Relaxed point defects in AlMgAgS3 (C2221)

Each is one defect in a periodic cell, named by the atoms that it adds and removes. Nearby atoms may have rearranged, and its site needn't be the most stable one. Unless it was free, the lattice is the bulk crystal's, which may come from another functional.

P in place of one S atom (Ag8Al8Mg8PS23, charge +1), relaxed in r2SCAN:
48
Lattice="8.4253 2.8185 5.532 8.4253 2.8185 -5.532 0 11.2741 0" pbc="T T T"
S 8.454 12.861 -4.189
S 8.222 7.182 -4.005
Al 7.057 2.814 -2.776
Mg 9.919 11.293 -2.817
Ag 12.55 8.453 -2.707
Al 6.949 8.559 -2.674
Mg 9.743 5.777 -2.617
S 5.933 12.595 -1.601
S 14.314 15.431 -1.616
S 14.24 9.915 -1.473
S 11.118 12.956 -1.516
S 8.392 4.101 -1.37
S 5.788 7.199 -1.37
S 8.492 9.748 -1.381
S 11.068 7.098 -1.157
S 2.584 9.92 -1.208
S 2.41 3.585 -0.634
Ag 12.822 5.496 -0.12
Al 1.286 11.334 -0.129
Ag 12.648 11.42 -0.131
Al 9.859 14.097 -0.069
Mg 6.998 5.667 0.04
Mg 15.37 8.4 0.003
Al 9.842 8.469 0.04
Mg 7.051 11.215 0.022
Mg 15.464 14.036 -0.008
Al 1.29 5.46 0.213
Ag 4.246 8.557 0.171
Ag 4.719 2.287 0.296
P 2.363 1.888 0.906
S 11.036 4.189 1.201
S 11.024 9.902 1.245
S 2.588 6.889 1.25
S 8.498 12.799 1.322
S 8.483 7.18 1.444
S 5.808 4.192 1.5
S 14.198 6.922 1.503
S 14.206 12.667 1.511
S 5.861 9.851 1.6
Ag 3.986 11.726 2.343
Ag 12.912 8.856 2.384
Al 7.02 2.759 2.662
Mg 9.838 5.521 2.77
Al 7.043 8.432 2.812
Mg 9.857 11.262 2.832
Ag 12.458 14.088 2.751
S 8.298 4.055 4.037
S 8.529 9.58 4.201

P in place of one S atom (Ag8Al8Mg8PS23, atomic moments summing to 0.6 μB), relaxed in r2SCAN:
48
Lattice="8.4253 2.8185 5.532 8.4253 2.8185 -5.532 0 11.2741 0" pbc="T T T"
S 8.408 12.801 -4.155
S 8.393 7.225 -4.146
Al 7.043 2.821 -2.773
Ag 12.537 8.45 -2.761
Al 7.013 8.491 -2.767
Mg 9.875 11.286 -2.784
Mg 9.804 5.723 -2.714
S 5.839 7.101 -1.517
S 14.269 9.896 -1.5
S 5.837 12.733 -1.521
S 14.299 15.532 -1.546
S 8.413 4.093 -1.375
S 8.437 9.742 -1.39
S 2.575 9.868 -1.267
S 11.077 12.794 -1.331
S 2.625 4.196 -1.179
S 11.03 7.113 -1.206
Al 1.4 5.619 0.02
Mg 6.99 5.644 0.004
Ag 12.79 5.626 -0.03
Mg 15.442 8.432 0.005
Ag 4.323 8.483 -0.004
Al 9.814 8.472 0.017
Al 1.365 11.25 -0.037
Mg 6.981 11.265 -0.008
Ag 12.72 11.288 -0.029
Al 9.833 14.103 -0.034
Mg 15.418 14.072 -0.003
Ag 4.271 2.664 0.121
S 11.034 4.189 1.218
S 2.607 6.994 1.246
P 2.556 1.407 1.277
S 11.029 9.829 1.261
S 8.44 12.82 1.333
S 8.439 7.177 1.391
S 5.823 4.182 1.5
S 14.252 7.011 1.531
S 5.859 9.805 1.536
S 14.218 12.661 1.524
Ag 4.093 11.387 2.595
Al 7.049 2.819 2.728
Mg 9.832 11.269 2.749
Mg 9.882 5.62 2.758
Al 7.051 8.433 2.784
Ag 12.505 8.44 2.802
Ag 12.496 14.118 2.8
S 8.418 4.085 4.1
S 8.447 9.7 4.153

P in place of one S atom (Ag18Al18Mg18PS53, charge -1), relaxed in r2SCAN:
108
Lattice="8.4253 8.4556 -5.532 -8.4253 8.4556 5.532 8.4253 -2.8185 11.064" pbc="T T T"
Al 7.073 8.441 -2.783
S 5.844 7.084 -1.541
S 8.415 9.718 -1.361
S 2.606 4.327 -1.279
S 2.605 9.899 -1.268
S 11.013 7.036 -1.19
Ag 4.309 2.681 0.016
Al 1.391 5.643 -0.008
Mg 6.999 5.626 -0.023
Ag 4.339 8.439 -0.017
Al 9.808 8.443 -0.004
Al 1.399 11.266 -0.023
Mg 6.977 11.261 -0.007
P 2.638 1.437 1.219
S 2.587 7.017 1.24
S 2.594 12.643 1.217
S 0.014 9.994 1.35
S 0.001 4.4 1.389
S 8.411 7.176 1.385
S -0.007 15.608 1.361
S 5.844 4.179 1.492
S 5.819 9.816 1.528
Ag 4.082 5.589 2.727
Al -1.368 11.276 2.729
Mg 1.452 14.117 2.741
Mg 1.457 2.821 2.776
Al 7.013 2.804 2.754
Al -1.396 5.644 2.758
Mg 9.838 5.616 2.752
Mg 1.411 8.442 2.769
Al 7.022 8.436 2.76
Ag 4.062 11.264 2.752
S -2.564 9.899 3.95
S 5.835 1.409 3.983
S -2.595 4.267 4.001
S 5.819 7.059 3.996
S 5.826 12.686 3.994
S 8.408 4.072 4.143
S 8.42 9.706 4.136
S 0.01 12.543 4.118
S -0.027 6.918 4.162
S -5.871 7.02 4.244
S 2.585 4.293 4.317
S 11.011 7.065 4.267
S 2.579 9.885 4.287
Ag 4.332 2.788 5.481
Al 9.795 2.809 5.531
Mg 6.972 5.609 5.525
Ag 12.786 5.647 5.513
Ag -4.096 5.683 5.511
Al 1.367 5.65 5.541
Ag 4.322 8.429 5.519
Al 9.804 8.426 5.51
Al -6.972 8.465 5.54
Mg -1.508 8.454 5.542
Mg 6.982 11.247 5.519
Al 1.361 11.256 5.516
Ag 4.33 14.041 5.533
S 11.007 4.207 6.734
S 11.016 9.797 6.737
S 2.591 1.364 6.764
S 2.571 7.016 6.789
S 2.568 12.607 6.775
S 8.429 1.532 6.922
S -0.007 4.351 6.916
S 8.414 7.163 6.9
S -0.029 9.991 6.896
S 5.808 -1.462 7.038
S 14.288 7.001 7.046
S 5.823 9.804 7.048
S 5.818 4.158 7.053
S -2.613 6.998 7.096
Ag -4.483 8.492 8.205
Ag 4.099 0.013 8.302
Mg 9.883 -0.019 8.335
Mg 1.432 2.807 8.288
Al 7.043 2.806 8.299
Ag 12.531 2.855 8.258
Al -1.397 5.616 8.296
Ag 4.08 5.622 8.287
Mg 9.858 5.623 8.29
Al 7.031 8.435 8.286
Ag 12.54 8.446 8.266
Mg 1.394 8.459 8.296
Mg 9.839 11.237 8.251
Ag 4.08 11.254 8.302
Al 7.03 14.089 8.274
S 5.864 1.421 9.549
S 5.822 7.068 9.525
S 5.827 12.704 9.509
S 8.42 -1.582 9.635
S 8.414 4.1 9.674
S -0.01 6.889 9.679
S 8.42 9.702 9.658
S 2.587 4.249 9.824
S 2.568 9.888 9.824
Ag 4.349 2.803 11.049
Mg 6.997 11.272 11.045
Mg 7.069 -0.027 11.065
Al 1.38 5.626 11.059
Mg 6.977 5.629 11.061
Mg -1.438 8.449 11.065
Ag 4.324 8.441 11.058
S 2.583 7.001 12.294
S -0.016 4.344 12.417
S 5.811 4.196 12.593
S 5.834 9.821 12.56
Ag 4.053 5.63 13.864
